Relaxed surfaces of SrMg2N2 (Pnma)

Miller indices refer to the conventional cell with roughly a = 8.5 Å, b = 3.6 Å, c = 9.1 Å. A slab's termination, or an adsorbate's site, needn't be the most stable one. Unless it was free, the lattice is the bulk crystal's, which may come from another functional.

A (001) slab (16 Mg, 16 N and 8 Sr atoms), relaxed in r2SCAN:
40
Lattice="3.5342 0 0 0 8.6669 0 0 0 32.1892" pbc="T T F"
Sr 0.884 6.271 7.517
N 2.651 4.436 7.842
Mg 0.884 3.321 8.048
Mg 2.651 0.614 8.42
N 0.884 1.458 8.96
N 2.651 7.383 9.232
Mg 2.651 5.311 9.728
Mg 0.884 8.215 10.215
Sr 2.651 2.633 10.704
N 0.884 4.638 10.845
Sr 2.651 6.423 12.319
N 0.884 8.503 12.329
Mg 0.884 3.932 12.889
Mg 2.651 0.778 13.081
N 2.651 2.91 13.464
N 0.884 5.614 14.228
Mg 0.884 7.718 14.381
Mg 2.651 4.651 14.913
N 2.651 8.621 15.163
Sr 0.884 1.948 15.292
Sr 0.884 6.281 16.897
N 2.651 4.287 17.026
Mg 2.651 0.317 17.276
Mg 0.884 3.385 17.808
N 0.884 1.281 17.961
N 2.651 7.243 18.725
Mg 2.651 5.111 19.109
Mg 0.884 8.265 19.3
Sr 2.651 2.09 19.87
N 0.884 4.169 19.86
N 0.884 0.305 21.344
Sr 2.651 6.966 21.485
Mg 0.884 3.882 21.974
Mg 2.651 0.977 22.461
N 2.651 3.05 22.957
N 0.884 5.791 23.229
Mg 2.651 4.948 23.769
Mg 0.884 7.654 24.141
N 2.651 0.102 24.347
Sr 0.884 1.938 24.672

A (102) slab (24 Mg, 24 N and 12 Sr atoms), relaxed in r2SCAN:
60
Lattice="3.5342 0 0 0 19.5983 0 0 0 28.132" pbc="T T F"
Sr 2.651 18.659 7.792
Sr 2.651 3.607 8.494
N 0.884 0.666 8.843
Mg 2.651 6.636 8.891
N 0.884 16.952 8.945
N 0.884 5.291 9.094
Mg 2.651 15.824 9.176
Mg 2.651 10.438 9.425
N 2.651 8.395 9.851
Mg 2.651 1.124 9.964
Mg 0.884 18.64 10.247
N 0.884 11.111 10.305
Mg 0.884 13.201 10.453
Mg 0.884 8.915 10.738
N 2.651 14.371 10.7
Mg 0.884 4.034 10.975
N 2.651 2.9 11.058
N 2.651 19.037 11.363
Sr 0.884 16.16 11.709
Sr 2.651 6.628 11.795
Sr 2.651 11.225 12.394
Sr 0.884 1.212 12.467
N 0.884 8.337 12.835
Mg 2.651 14.084 12.841
N 0.884 4.928 12.922
Mg 2.651 3.783 13.119
N 0.884 12.983 13.418
Mg 2.651 18.319 13.375
N 2.651 16.116 13.638
Mg 2.651 8.733 13.935
Mg 0.884 6.598 14.197
N 0.884 18.814 14.494
N 2.651 2.348 14.714
Mg 0.884 16.61 14.757
Mg 0.884 11.548 15.013
N 2.651 10.403 15.21
Mg 0.884 1.247 15.291
N 2.651 6.994 15.297
Sr 0.884 4.106 15.738
Sr 2.651 14.119 15.665
Sr 0.884 8.704 16.337
Sr 2.651 18.77 16.423
N 0.884 15.892 16.769
N 0.884 12.431 17.074
Mg 2.651 11.297 17.157
N 0.884 0.96 17.432
Mg 2.651 6.416 17.394
Mg 2.651 2.13 17.68
N 2.651 4.221 17.827
Mg 2.651 16.29 17.885
Mg 0.884 14.207 18.168
N 0.884 6.936 18.281
Mg 0.884 4.893 18.708
N 2.651 10.04 19.038
Mg 0.884 19.106 18.956
Mg 0.884 8.695 19.241
N 2.651 17.977 19.187
N 2.651 14.665 19.289
Sr 0.884 11.724 19.639
Sr 0.884 16.27 20.34

A (103) slab (32 Mg, 32 N and 16 Sr atoms), relaxed in r2SCAN with the first 34 atoms held:
80
Lattice="3.5342 0 0 0 27.5622 0 0 0 28.4218" pbc="T T F"
Mg 0.884 21.331 11.875
Sr 0.884 24.414 11.946
Sr 0.884 1.438 11.968
N 0.884 5.281 12.005
Mg 0.884 17.16 12.095
Mg 2.651 4.126 12.357
Mg 2.651 9.187 12.451
Mg 0.884 7.165 12.968
Mg 0.884 12.226 13.062
Mg 2.651 26.754 13.324
N 2.651 11.071 13.414
Sr 2.651 14.914 13.451
Sr 2.651 19.5 13.473
Mg 2.651 22.583 13.544
N 2.651 24.656 13.972
N 2.651 7.707 14.055
N 0.884 21.48 14.053
N 2.651 3.048 14.242
N 0.884 16.821 14.239
N 0.884 27.434 14.323
Mg 0.884 1.944 14.751
Sr 0.884 5.028 14.822
Sr 0.884 9.614 14.843
N 0.884 13.457 14.88
Mg 0.884 25.336 14.97
Mg 2.651 12.302 15.233
Mg 2.651 17.363 15.327
Mg 0.884 15.341 15.844
Mg 0.884 20.402 15.937
Mg 2.651 7.368 16.2
Sr 2.651 0.113 16.349
N 2.651 19.247 16.29
Sr 2.651 23.09 16.327
Mg 2.651 3.197 16.419
Sr 2.651 26.142 7.835
N 0.884 0.344 8.567
Mg 2.651 1.292 9.204
N 0.884 24.662 9.236
Mg 2.651 23.534 9.64
Mg 0.884 26.653 10.192
Mg 0.884 3.922 10.286
N 2.651 2.968 10.535
Sr 2.651 6.94 10.523
Sr 2.651 11.519 10.644
Mg 2.651 14.607 10.593
Mg 2.651 18.524 10.644
N 0.884 13.238 11.036
N 2.651 16.483 11.275
N 2.651 27.139 11.275
N 0.884 8.592 11.401
N 0.884 19.213 11.524
N 2.651 22.507 11.474
N 2.651 5.282 16.743
N 0.884 2.034 16.843
N 2.651 11.051 16.89
N 2.651 15.904 16.887
N 0.884 24.963 17.106
N 0.884 7.935 17.331
Mg 0.884 5.844 17.633
Mg 0.884 10.125 17.64
Sr 0.884 12.999 17.744
Sr 0.884 17.744 17.671
N 0.884 21.579 17.878
Mg 2.651 20.433 18.098
Mg 2.651 25.527 18.154
Mg 0.884 1.004 18.678
Mg 0.884 23.515 18.773
Mg 2.651 15.617 19.015
N 2.651 27.444 19.125
Sr 2.651 8.505 19.371
N 0.884 10.3 19.722
N 2.651 13.524 19.75
N 0.884 16.272 19.835
N 2.651 24.163 19.768
Mg 2.651 11.453 19.972
N 2.651 19.452 20.147
Mg 0.884 14.314 20.532
Mg 0.884 18.138 20.542
Sr 0.884 21.187 20.509
Sr 0.884 25.967 20.535
